Relaxed structures: Si0.875Sn0.125/Si0.75Ge0.25 on Si(001)

Each layer is strained to the substrate's lattice, and an alloy is one quasirandom cell.

A superlattice of the two layers (Ge11Si80Sn5), relaxed in r2SCAN:
96
Lattice="7.682 0 0 0 7.682 0 0 0 33.5545" pbc="T T T"
Si 3.861 3.834 0.719
Si 7.67 3.894 0.706
Si 0.01 7.616 0.739
Si 3.842 7.677 0.752
Si 1.913 3.868 2.033
Si 5.779 3.859 2.111
Si 1.914 7.642 2.108
Si 5.78 7.648 2.116
Si 1.807 1.948 3.335
Si 5.884 1.914 3.433
Si 1.944 5.716 3.487
Si 5.749 5.752 3.538
Si 0.031 5.73 4.849
Si 0.06 1.941 4.859
Sn 3.795 1.939 4.866
Si 3.819 5.718 4.931
Si 0.145 7.663 6.161
Si 0.037 3.853 6.277
Si 3.687 7.573 6.321
Si 3.827 3.92 6.438
Sn 5.803 0.064 7.651
Si 5.817 3.797 7.664
Si 1.884 3.877 7.771
Si 1.864 7.635 7.76
Si 1.809 1.917 9.071
Si 5.894 2.05 9.169
Si 1.891 5.757 9.222
Sn 5.757 5.662 9.347
Sn 3.825 1.947 10.619
Si 0.038 1.954 10.615
Si 0.139 5.753 10.74
Si 3.679 5.748 10.764
Si 0.022 0.015 12.014
Si 0.057 3.847 12.062
Si 3.785 3.928 12.206
Si 3.815 7.606 12.158
Si 5.805 3.886 13.434
Si 5.804 7.647 13.429
Si 1.872 3.853 13.542
Si 1.871 7.681 13.471
Si 5.874 1.924 14.735
Si 1.8 1.905 14.81
Si 1.881 5.787 14.893
Si 5.795 5.768 14.873
Si 7.664 1.913 16.248
Si 3.839 5.776 16.228
Sn 3.853 1.914 16.254
Si 7.676 5.777 16.29
Si 0.018 3.839 17.621
Si 7.669 0.01 17.662
Si 3.811 3.972 17.702
Si 3.846 7.557 17.734
Si 1.9 3.869 19.049
Ge 5.772 3.851 19.035
Si 1.907 7.66 19.051
Si 5.766 7.674 19.059
Si 1.952 1.921 20.386
Si 5.721 1.905 20.409
Si 1.892 5.766 20.454
Ge 5.786 5.782 20.502
Si 3.833 1.938 21.801
Ge 7.681 1.913 21.768
Si 3.804 5.745 21.835
Si 0.035 5.77 21.871
Ge 3.836 0.008 23.226
Ge 0.025 3.843 23.236
Si 3.814 3.833 23.198
Ge 0.002 -0.001 23.267
Si 1.929 0.03 24.645
Si 1.952 3.81 24.621
Ge 5.725 3.84 24.64
Si 5.752 0.002 24.664
Si 1.93 1.921 26.012
Si 5.755 1.901 26.04
Ge 1.929 5.759 26.01
Si 5.754 5.781 26.042
Si 0.014 1.919 27.383
Si 3.83 1.913 27.392
Si 3.856 5.767 27.42
Si 7.668 5.761 27.411
Si 3.818 3.831 28.748
Si 0.011 0.008 28.769
Si 3.833 0.008 28.772
Si 0.027 3.831 28.756
Si 5.759 0.029 30.114
Si 1.93 3.837 30.147
Ge 5.757 3.803 30.129
Si 1.927 7.68 30.152
Si 1.944 1.916 31.519
Si 5.744 1.884 31.535
Si 1.935 5.758 31.519
Ge 5.752 5.792 31.518
Ge 0.003 1.906 32.926
Si 3.844 1.905 32.913
Si 0.02 5.765 32.872
Si 3.827 5.766 32.927
